Relaxed structures from a DFT study of interstitial H near the interface of amorphous HfO2 on amorphous In3GaZn2O8

They can include metastable forms and reference structures, such as a clean host or a free molecule. Learned potentials proposed many of the starting structures, and made any amorphous part.

A periodic cell (Ga10HHf40In30O160Zn20, charge +1), relaxed in HSE06:
261
Lattice="11 0 0 0 11 0 0 0 26.6804" pbc="T T T"
O 5.229 3.343 0.01
O 4.37 5.847 0.319
In 1.729 9.249 0.253
O 5.066 10.978 0.498
Ga 0.822 4.074 0.731
O 3.494 8.308 0.73
In 9.636 1.829 0.949
O 10.498 5.394 0.915
Zn 4.997 1.782 1.116
O 0.426 7.775 1.097
Zn 6.918 7.349 1.319
O 7.062 5.334 1.394
O 7.405 9.666 1.491
O 8.87 7.369 1.604
In 9.615 9.409 1.783
In 1.856 0.939 1.946
O 0.573 2.602 1.907
O 1.956 5.059 1.927
O 0.695 10.202 1.884
Zn 5.763 4.074 2.011
In 4.854 9.513 1.962
In 3.651 6.551 2.083
Zn 7.214 0.443 2.267
O 3.517 2.126 2.441
In 8.884 5.271 2.367
Ga 0.745 6.441 2.361
O 9.233 0.408 2.479
O 6.411 2.263 2.48
O 9.136 3.221 2.793
O 5.438 7.618 2.796
O 3.106 10.398 2.917
Zn 3.003 3.816 3.25
O 4.617 4.992 3.31
O 2.115 7.35 3.251
O 10.545 5.917 3.641
H 7.101 8.399 3.639
O 5.749 10.708 3.551
In 1.529 9.245 3.689
Zn 4.174 0.838 3.854
O 10.284 9.111 3.885
Zn 7.655 2.501 3.956
In 10.978 3.369 4.005
O 0.634 1.294 4.301
O 7.936 5.763 4.283
In 9.906 0.139 4.523
In 5.654 6.408 4.594
O 7.383 8.345 4.565
In 9.372 7.363 4.658
O 1.848 3.974 4.752
O 7.98 0.748 4.953
In 6.57 10.077 5.367
O 3.446 1.29 5.523
O 9.799 3.737 5.649
O 3.791 6.873 5.637
O 7.048 3.164 5.705
O 1.817 9.246 5.739
Ga 8.1 4.704 5.869
In 2.563 5.235 6.229
In 1.499 1.131 6.251
O 6.343 5.626 6.337
O 4.717 9.688 6.335
O 10.627 0.026 6.522
Ga 3.327 8.435 6.508
O 9.827 7.943 6.555
Ga 4.216 0.385 6.948
Zn 5.5 3.58 6.905
In 7.625 1.463 6.977
Zn 0.293 9.168 6.976
O 7.449 10.368 7.2
O 5.556 1.549 7.378
O 3.849 4.294 7.492
O 8.796 5.309 7.487
O 0.991 5.524 7.479
In 10.565 3.973 7.682
O 2.689 0.261 7.917
O 0.847 2.256 7.913
Ga 9.128 7.04 7.965
O 9.091 2.321 8.072
Zn 6.328 6.07 8.185
O 2.812 8.092 8.241
In 10.297 0.571 8.573
O 7.515 7.565 8.735
O 6.327 4.088 8.788
O 0.455 9.75 8.858
Zn 1.466 6.718 8.987
In 7.023 9.659 9.092
O 10.402 7.021 9.291
Zn 5.425 1.325 9.423
Zn 2.113 1.919 9.367
In 2.59 9.762 9.536
In 4.294 4.464 9.562
O 5.022 10.395 9.555
O 7.296 1.277 9.698
O 9.023 10.047 9.732
In 8.018 3.382 9.752
O 10.036 4.237 9.797
O 5.26 6.409 9.842
O 3.977 2.45 9.869
O 2.646 5.653 10.248
Ga 10.488 8.8 10.266
O 10.422 1.195 10.519
O 2.307 0.437 10.737
O 1.318 8.04 10.708
Ga 9.796 5.903 10.787
In 6.995 7.051 11.001
In 3.766 7.17 11.15
In 8.511 0.592 11.243
O 1.647 2.958 11.182
O 8.001 5.265 11.158
O 6.634 9.067 11.155
O 9.153 7.66 11.325
O 3.57 9.143 11.52
Ga 5.156 10.126 11.533
In 10.608 3.024 11.585
O 8.509 2.708 11.761
Zn 0.754 0.38 11.855
In 3.557 1.914 11.916
O 4.047 4.069 12.088
In 2.027 4.776 12.109
O 10.793 9.683 12.084
O 5.421 0.883 12.2
O 10.87 5.227 12.17
O 5.404 6.746 12.549
In 1.31 8.316 12.789
Zn 8.046 4.207 12.908
O 8.05 10.701 13.011
In 9.113 8.802 13.084
O 10.828 1.519 13.158
O 2.601 6.596 13.156
Ga 4.973 5.09 13.268
O 2.619 1.008 13.557
O 5.202 9.862 13.663
O 6.389 4.087 13.794
O 10.691 7.487 13.858
O 1.238 3.937 13.952
Zn 5.871 8.056 13.979
O 7.729 7.742 14.095
Hf 6.366 0.417 14.206
Zn 3.375 10.371 14.33
O 9.192 4.601 14.418
Hf 10.97 5.579 14.377
Zn 9.799 0.746 14.706
Hf 1.201 2.036 14.686
O 2.235 8.767 14.65
O 4.321 5.302 15.003
O 5.215 1.926 15.092
Hf 3.14 7 15.345
O 8.084 0.45 15.382
O 0.505 10.963 15.394
Zn 8.293 6.719 15.569
O 10.454 2.454 15.661
O 4.898 7.982 15.67
Hf 5.829 3.897 15.769
O 1.488 5.923 15.819
O 2.474 2.38 16.231
O 5.876 10.769 16.183
O 10.011 5.952 16.258
O 3.131 10.719 16.287
O 7.49 2.806 16.383
Hf 9.257 3.869 16.44
O 6.965 5.445 16.387
Hf 1.381 9.744 16.672
Hf 4.353 1.214 16.844
O 7.648 7.939 17.064
Hf 5.821 8.938 17.198
Hf 7.793 0.919 17.31
O 4.677 3.394 17.342
O 2.502 7.831 17.269
O 10.809 8.295 17.381
O 0.149 4.121 17.601
Hf 0.655 6.421 17.644
O 9.48 10.69 17.665
Hf 2.027 3.321 17.91
O 9.26 2.085 18.236
O 8.641 4.656 18.227
O 5.954 1.274 18.325
Hf 7.087 6.024 18.349
Hf 9.051 8.813 18.337
O 5.316 7.391 18.426
O 4.505 9.897 18.527
O 7.231 10.028 18.52
O 1.302 10.677 18.475
O 3.376 1.896 18.681
O 2.196 5.188 18.715
O 0.912 2.14 19.126
Hf 10.498 0.572 19.221
O 5.987 4.813 19.336
Hf 5.25 2.998 19.442
Hf 10.064 3.681 19.43
Hf 3.629 8.145 19.378
O 10.701 5.884 19.511
O 8.361 7.192 19.494
O 1.516 7.725 19.752
O 10.026 9.494 19.999
Hf 5.909 10.702 20.026
Hf 2.512 0.682 20.086
O 6.835 2.449 20.513
Hf 1.545 5.785 20.635
O 4.53 1.041 20.728
O 9.846 1.944 20.694
O 8.742 4.505 20.746
O 3.637 6.574 20.671
O 2.731 9.717 20.741
O 5.088 9.033 20.904
O 0.654 0.194 20.999
O 0.505 3.993 21.033
Hf 9.319 6.351 21.128
O 4.315 3.691 21.165
Hf 0.72 9.082 21.184
O 7.333 10.654 21.385
O 2.321 1.925 21.724
O 0.122 6.979 21.889
Hf 7.491 3.5 21.988
Hf 0.335 2.149 22.063
O 8.057 7.62 22.089
Hf 4.402 5.487 22.232
O 6.421 5.226 22.377
O 2.271 5.627 22.543
Hf 3.911 9.14 22.573
Hf 8.232 9.532 22.649
Hf 4.17 2.151 22.654
O 1.975 8.555 22.815
O 10.247 9.408 22.796
O 4.214 0.032 23.117
O 8.862 5.38 23.094
O 6.215 2.366 23.269
O 8.923 2.618 23.25
O 4.811 7.383 23.276
O 0.628 0.676 23.725
O 4.072 4.049 23.666
O 0.449 3.246 23.81
Hf 7.271 6.609 23.774
Hf 1.357 6.866 23.81
O 8.642 10.912 24.241
O 7.295 8.667 24.254
Hf 9.749 4.197 24.518
Hf 7.577 1.688 24.642
O 3.252 1.833 24.583
Hf 10.536 10.253 24.682
O 3.725 9.2 24.841
O 6.151 0.212 24.934
O 10.931 5.918 24.901
O 5.763 5.809 24.982
O 2.822 6.299 25.054
Hf 4.136 0.105 25.244
O 0.596 8.508 25.239
Hf 1.194 1.901 25.258
O 8.053 3.495 25.457
O 8.393 6.285 25.502
Hf 3.856 4.383 25.624
Hf 4.503 7.413 25.56
Hf 7.305 9.908 26.073
O 10.865 0.58 26.192
O 10.599 3.124 26.194
Zn 6.889 4.792 26.231
O 9.305 9.16 26.229
O 2.166 3.534 26.26
Hf 10.04 7.116 26.356
O 2.396 0.302 26.508
O 6.055 8.312 26.536
O 7.967 0.96 26.619

A periodic cell (Ga10HHf40In30O160Zn20, charge -1), relaxed in HSE06:
261
Lattice="11 0 0 0 11 0 0 0 26.6804" pbc="T T T"
O 4.341 5.768 0.316
In 1.727 9.234 0.289
O 4.994 0.039 0.525
O 3.502 8.283 0.712
Ga 0.817 4.081 0.761
In 9.662 1.78 0.943
O 10.491 5.388 0.905
Zn 5.116 1.881 1.103
O 0.396 7.783 1.148
O 7.029 5.273 1.433
Zn 6.887 7.357 1.401
O 7.353 9.704 1.435
O 8.836 7.348 1.467
In 1.941 0.932 1.903
O 0.614 2.573 1.901
In 9.638 9.324 1.912
In 4.925 9.511 1.943
O 0.751 10.227 1.87
O 1.911 5.069 1.997
In 3.685 6.519 2.095
Zn 7.264 0.347 2.445
O 3.578 2.156 2.433
In 8.903 5.3 2.361
O 9.272 0.369 2.475
O 6.451 2.243 2.546
Zn 5.979 4.111 2.517
Ga 0.74 6.494 2.465
O 9.192 3.218 2.763
O 5.415 7.616 2.788
O 3.173 10.408 2.928
Zn 3.004 3.813 3.272
O 2.182 7.351 3.278
O 4.592 5.021 3.45
H 8.266 8.887 3.618
O 5.791 10.646 3.628
O 10.424 6.087 3.662
Zn 4.262 0.854 3.834
In 1.673 9.254 3.792
Zn 7.832 2.412 3.959
In 10.993 3.346 3.997
O 10.579 9.146 3.979
O 7.823 5.649 4.213
O 0.655 1.325 4.342
In 9.994 0.079 4.537
In 9.062 7.55 4.642
In 5.677 6.514 4.733
O 1.835 3.972 4.778
O 8.052 0.628 4.922
In 6.652 9.82 5.368
O 3.477 1.32 5.484
O 7.049 7.864 5.518
O 7.092 3.044 5.634
O 9.79 3.72 5.635
Ga 8.05 4.656 5.81
O 3.796 6.845 5.809
O 1.93 9.206 5.88
In 1.529 1.237 6.268
In 2.563 5.202 6.277
O 6.22 5.32 6.353
O 4.744 9.698 6.413
O 9.859 7.966 6.52
O 10.695 0.048 6.564
Ga 3.414 8.417 6.671
Ga 4.248 0.408 6.892
In 7.635 1.416 6.903
Zn 5.466 3.523 6.879
Zn 0.303 9.167 6.948
O 7.466 10.378 7.223
O 5.574 1.552 7.401
O 8.73 5.345 7.425
O 3.756 4.13 7.53
O 0.969 5.526 7.5
In 10.5 3.993 7.668
O 2.722 0.375 7.898
O 0.825 2.314 7.932
Ga 9.091 7.091 7.891
O 9.053 2.291 8.077
Zn 6.464 5.996 8.109
O 2.979 8.087 8.48
In 10.297 0.56 8.58
O 6.337 4.012 8.823
O 7.512 7.567 8.757
O 0.511 9.729 8.881
Zn 1.36 6.668 9.027
In 7.028 9.687 9.097
O 10.336 7.019 9.26
Zn 5.42 1.321 9.417
Zn 2.093 2.045 9.388
In 4.334 4.428 9.542
In 2.615 9.941 9.482
O 4.95 10.399 9.586
O 5.317 6.36 9.724
O 9.057 10.031 9.742
O 7.28 1.182 9.764
In 8.01 3.308 9.77
O 9.992 4.237 9.786
O 3.986 2.439 9.919
O 2.68 5.632 10.207
Ga 10.495 8.771 10.268
O 10.421 1.218 10.519
In 3.756 7.352 10.618
O 2.278 0.512 10.756
Ga 9.756 5.906 10.773
O 1.24 7.878 10.751
In 6.966 7.048 10.988
O 6.572 9.062 11.122
O 1.627 3.013 11.173
O 7.973 5.266 11.171
In 8.548 0.566 11.275
O 9.128 7.66 11.326
O 3.485 9.14 11.517
In 10.602 3.049 11.616
Ga 5.104 10.124 11.555
O 8.505 2.698 11.786
Zn 0.733 0.375 11.862
In 3.543 1.94 11.95
O 4.013 4.063 12.121
In 2.031 4.837 12.08
O 10.851 5.239 12.149
O 10.804 9.669 12.071
O 5.394 0.881 12.231
O 5.246 6.794 12.438
In 1.319 8.299 12.789
Zn 8.072 4.239 12.915
O 8.036 10.661 13.022
In 9.1 8.773 13.091
O 10.793 1.499 13.162
Ga 4.963 5.146 13.216
O 2.233 6.466 13.429
O 2.596 1 13.567
O 5.165 9.847 13.639
O 6.39 4.159 13.76
O 1.199 3.89 13.924
O 10.648 7.541 13.907
Zn 5.794 8.016 13.924
O 7.66 7.695 14.037
Hf 6.34 0.402 14.197
Zn 3.355 10.366 14.347
O 9.254 4.626 14.398
Hf 0.063 5.629 14.369
Zn 9.777 0.723 14.721
Hf 1.172 2.032 14.684
O 2.231 8.769 14.664
O 4.326 5.327 14.971
O 5.221 1.943 15.065
O 8.053 0.447 15.383
Hf 3.092 6.968 15.369
O 0.474 10.941 15.389
Zn 8.302 6.731 15.528
O 10.428 2.426 15.683
Hf 5.83 3.92 15.73
O 4.864 7.979 15.651
O 1.51 5.827 15.93
O 2.459 2.403 16.216
O 10.028 5.983 16.243
O 5.82 10.765 16.15
O 3.098 10.75 16.295
O 7.499 2.828 16.351
Hf 9.269 3.901 16.403
O 6.967 5.461 16.358
Hf 1.363 9.745 16.675
Hf 4.335 1.247 16.821
O 7.636 7.952 17.035
Hf 5.794 8.934 17.169
Hf 7.782 0.947 17.308
O 4.687 3.405 17.308
O 2.466 7.842 17.276
O 10.785 8.312 17.387
O 0.11 4.114 17.607
Hf 0.627 6.439 17.676
O 9.462 10.704 17.66
Hf 1.989 3.335 17.899
O 8.63 4.668 18.193
O 5.936 1.285 18.299
O 9.219 2.082 18.267
Hf 7.085 6.032 18.324
Hf 9.022 8.829 18.331
O 5.301 7.397 18.409
O 4.491 9.893 18.514
O 7.207 10.039 18.496
O 1.278 10.686 18.472
O 3.356 1.92 18.663
O 2.172 5.177 18.733
O 0.886 2.143 19.117
Hf 10.473 0.575 19.231
O 5.973 4.827 19.304
Hf 5.239 3.014 19.428
Hf 10.033 3.684 19.43
Hf 3.615 8.154 19.384
O 10.678 5.884 19.51
O 8.346 7.201 19.479
O 1.497 7.725 19.747
O 10.006 9.504 19.993
Hf 5.885 10.697 20.012
Hf 2.49 0.696 20.073
O 6.818 2.459 20.499
Hf 1.526 5.786 20.645
O 4.509 1.041 20.704
O 9.825 1.951 20.707
O 8.693 4.516 20.708
O 3.624 6.573 20.653
O 2.711 9.728 20.728
O 5.063 9.034 20.895
O 0.635 0.198 20.996
O 0.47 4.005 21.033
O 4.3 3.7 21.137
Hf 9.3 6.349 21.131
Hf 0.705 9.088 21.185
O 7.313 10.63 21.366
O 2.298 1.94 21.703
O 0.108 6.988 21.878
Hf 7.489 3.494 21.993
Hf 0.313 2.156 22.081
O 8.048 7.613 22.086
Hf 4.398 5.502 22.221
O 6.413 5.215 22.383
O 2.262 5.643 22.535
Hf 4.155 2.158 22.64
Hf 3.903 9.151 22.591
Hf 8.222 9.528 22.65
O 1.966 8.572 22.812
O 10.239 9.4 22.792
O 4.203 0.049 23.107
O 8.865 5.358 23.053
O 6.194 2.358 23.24
O 8.904 2.622 23.264
O 4.794 7.378 23.26
O 4.044 4.059 23.624
O 0.604 0.688 23.711
O 0.428 3.263 23.81
Hf 7.279 6.588 23.797
Hf 1.357 6.876 23.824
O 7.298 8.647 24.246
O 8.633 10.916 24.222
O 3.221 1.852 24.55
Hf 9.717 4.23 24.553
Hf 7.548 1.701 24.659
Hf 10.524 10.25 24.691
O 3.769 9.212 24.833
O 6.147 0.196 24.941
O 10.949 5.916 24.899
O 5.769 5.81 24.995
O 2.819 6.311 25.038
O 0.612 8.51 25.249
Hf 4.132 0.133 25.259
Hf 1.173 1.914 25.252
O 8.022 3.523 25.448
O 8.444 6.239 25.45
Hf 3.848 4.332 25.594
Hf 4.502 7.4 25.578
Hf 7.329 9.902 26.071
O 10.855 0.585 26.17
O 10.589 3.123 26.2
O 9.316 9.168 26.21
O 2.155 3.532 26.281
Zn 6.747 4.672 26.309
O 5.265 3.182 26.388
Hf 10.036 7.124 26.361
O 2.376 0.309 26.465
O 6.068 8.286 26.529
O 7.982 0.977 26.589

A periodic cell (Ga10HHf40In30O160Zn20, net moment 1 μB), relaxed in HSE06:
261
Lattice="11 0 0 0 11 0 0 0 26.6804" pbc="T T T"
O 4.359 5.838 0.307
In 1.726 9.252 0.258
O 5.061 10.971 0.484
Ga 0.813 4.074 0.725
O 3.495 8.304 0.713
In 9.622 1.83 0.948
O 10.482 5.384 0.893
Zn 4.985 1.777 1.114
O 0.435 7.754 1.077
Zn 6.91 7.35 1.314
O 7.052 5.329 1.381
O 7.402 9.666 1.472
O 8.867 7.363 1.571
In 9.61 9.4 1.784
O 0.553 2.602 1.888
O 1.951 5.054 1.921
O 0.688 10.187 1.879
In 1.825 0.939 2
Zn 5.773 4.065 2.032
In 4.841 9.515 1.964
In 3.655 6.544 2.081
Zn 7.212 0.426 2.292
O 3.508 2.124 2.436
In 8.876 5.269 2.358
Ga 0.748 6.439 2.36
O 9.227 0.402 2.468
O 6.4 2.25 2.476
O 9.121 3.217 2.78
O 5.441 7.618 2.775
O 3.1 10.394 2.924
O 2.118 7.347 3.246
Zn 3.001 3.814 3.258
O 4.614 4.99 3.309
O 10.545 5.897 3.631
O 5.748 10.696 3.551
H 7.087 8.376 3.653
In 1.528 9.237 3.712
Zn 4.184 0.844 3.848
O 10.279 9.095 3.881
Zn 7.653 2.499 3.952
In 10.966 3.382 4.001
O 0.648 1.292 4.271
O 7.933 5.752 4.278
In 9.913 0.133 4.518
In 5.657 6.411 4.6
O 7.365 8.318 4.58
In 9.377 7.351 4.673
O 1.845 3.961 4.762
O 7.98 0.741 4.945
In 6.575 10.065 5.376
O 3.455 1.301 5.516
O 3.799 6.87 5.65
O 7.044 3.161 5.702
O 9.795 3.739 5.659
O 1.827 9.227 5.763
Ga 8.097 4.703 5.873
In 1.502 1.168 6.239
In 2.562 5.235 6.229
O 6.342 5.613 6.347
O 4.723 9.691 6.357
O 10.643 0.044 6.522
Ga 3.34 8.428 6.53
O 9.826 7.956 6.569
Ga 4.22 0.396 6.939
Zn 5.499 3.587 6.902
In 7.631 1.466 6.961
Zn 0.294 9.181 6.979
O 7.461 10.372 7.212
O 5.56 1.554 7.391
O 3.84 4.282 7.499
O 8.794 5.316 7.497
O 0.993 5.534 7.487
In 10.564 3.983 7.686
O 2.697 0.288 7.923
O 0.846 2.269 7.922
Ga 9.13 7.047 7.974
O 9.082 2.325 8.086
Zn 6.338 6.073 8.188
O 2.844 8.09 8.277
In 10.301 0.577 8.572
O 6.326 4.092 8.801
O 7.518 7.571 8.754
O 0.468 9.755 8.869
Zn 1.471 6.725 8.988
In 7.028 9.674 9.102
O 10.405 7.025 9.302
Zn 5.423 1.327 9.417
Zn 2.127 1.924 9.361
In 2.607 9.782 9.531
In 4.296 4.468 9.557
O 5.011 10.396 9.579
O 7.29 1.265 9.724
O 9.033 10.046 9.747
In 8.015 3.376 9.755
O 10.035 4.242 9.809
O 5.261 6.416 9.845
O 3.983 2.456 9.887
O 2.65 5.652 10.258
Ga 10.498 8.802 10.27
O 10.426 1.198 10.523
O 2.315 0.445 10.747
O 1.325 8.034 10.722
Ga 9.797 5.907 10.795
In 6.997 7.058 10.999
In 3.763 7.188 11.128
O 1.649 2.962 11.194
O 8.001 5.271 11.171
O 6.637 9.075 11.171
In 8.52 0.59 11.251
O 9.157 7.663 11.337
Ga 5.155 10.132 11.544
In 10.61 3.029 11.582
O 3.565 9.15 11.555
O 8.513 2.709 11.771
Zn 0.756 0.383 11.851
In 3.559 1.918 11.924
O 4.043 4.066 12.111
In 2.03 4.782 12.116
O 10.8 9.687 12.094
O 5.423 0.886 12.225
O 10.873 5.235 12.182
O 5.395 6.753 12.549
In 1.318 8.322 12.796
Zn 8.049 4.213 12.91
O 8.062 10.707 13.027
In 9.117 8.803 13.09
O 10.832 1.52 13.16
O 2.59 6.594 13.185
Ga 4.975 5.097 13.271
O 2.623 1.011 13.568
O 5.207 9.863 13.678
O 6.393 4.098 13.801
O 10.696 7.496 13.873
O 1.239 3.939 13.963
Zn 5.872 8.054 13.976
O 7.73 7.746 14.102
Hf 6.368 0.42 14.208
Zn 3.378 10.372 14.331
O 9.195 4.61 14.423
Hf 10.977 5.586 14.38
Zn 9.796 0.742 14.698
Hf 1.199 2.038 14.685
O 2.235 8.773 14.665
O 4.324 5.303 15.01
O 5.219 1.931 15.098
Hf 3.141 6.997 15.345
O 8.085 0.456 15.389
O 0.501 10.962 15.396
Zn 8.297 6.717 15.567
O 10.45 2.451 15.662
O 4.898 7.981 15.671
Hf 5.829 3.901 15.772
O 1.492 5.922 15.83
O 2.474 2.38 16.232
O 5.877 10.773 16.187
O 10.015 5.956 16.262
O 3.132 10.723 16.29
O 7.491 2.812 16.388
Hf 9.262 3.871 16.437
O 6.964 5.45 16.387
Hf 1.383 9.744 16.668
Hf 4.353 1.216 16.845
O 7.649 7.941 17.063
Hf 5.822 8.939 17.196
Hf 7.794 0.923 17.314
O 4.672 3.398 17.344
O 2.506 7.832 17.276
O 10.811 8.298 17.38
O 0.152 4.119 17.599
Hf 0.658 6.426 17.65
O 9.48 10.691 17.665
Hf 2.031 3.322 17.909
O 9.261 2.086 18.236
O 8.643 4.658 18.222
O 5.954 1.277 18.325
Hf 7.091 6.026 18.348
Hf 9.052 8.815 18.335
O 5.32 7.393 18.427
O 4.506 9.897 18.524
O 7.232 10.029 18.518
O 1.303 10.677 18.473
O 3.376 1.895 18.68
O 2.199 5.188 18.714
O 0.914 2.139 19.121
Hf 10.501 0.572 19.219
O 5.986 4.816 19.329
Hf 5.25 3.002 19.444
Hf 10.067 3.68 19.428
Hf 3.627 8.145 19.373
O 10.701 5.881 19.508
O 8.366 7.193 19.49
O 1.512 7.722 19.745
O 10.025 9.496 19.996
Hf 5.907 10.701 20.024
Hf 2.513 0.682 20.085
O 6.837 2.458 20.509
Hf 1.544 5.783 20.635
O 4.531 1.042 20.724
O 9.85 1.942 20.691
O 8.738 4.503 20.733
O 3.636 6.576 20.666
O 2.732 9.715 20.731
O 5.09 9.035 20.901
O 0.655 0.191 20.997
O 0.504 3.993 21.029
Hf 9.319 6.346 21.128
O 4.309 3.694 21.157
Hf 0.72 9.081 21.18
O 7.337 10.655 21.375
O 2.319 1.926 21.718
O 0.122 6.977 21.882
Hf 7.495 3.505 21.989
Hf 0.333 2.146 22.069
O 8.059 7.616 22.08
Hf 4.4 5.491 22.232
O 6.419 5.227 22.368
O 2.269 5.628 22.538
Hf 3.911 9.14 22.572
Hf 8.237 9.53 22.637
Hf 4.168 2.153 22.654
O 1.976 8.554 22.805
O 10.251 9.403 22.785
O 4.203 0.035 23.108
O 8.857 5.369 23.077
O 8.928 2.614 23.24
O 6.213 2.365 23.254
O 4.813 7.381 23.265
O 0.626 0.676 23.72
O 4.069 4.049 23.657
O 0.451 3.246 23.803
Hf 7.268 6.608 23.772
Hf 1.355 6.868 23.811
O 7.297 8.667 24.235
O 8.644 10.911 24.219
Hf 9.748 4.194 24.516
Hf 7.575 1.681 24.631
O 3.254 1.838 24.577
Hf 10.534 10.248 24.68
O 3.732 9.197 24.824
O 6.146 0.207 24.916
O 10.928 5.915 24.886
O 5.758 5.805 24.971
O 2.82 6.296 25.039
Hf 4.129 0.104 25.242
O 0.599 8.506 25.227
Hf 1.19 1.891 25.266
O 8.041 3.496 25.434
O 8.394 6.274 25.481
Hf 3.85 4.373 25.62
Hf 4.499 7.409 25.56
Hf 7.302 9.907 26.065
O 10.856 0.57 26.183
O 10.589 3.113 26.176
O 2.153 3.537 26.247
Zn 6.87 4.774 26.226
O 9.301 9.154 26.207
Hf 10.035 7.113 26.349
O 2.388 0.302 26.491
O 6.065 8.299 26.507
O 7.966 0.958 26.593
O 5.226 3.329 26.667
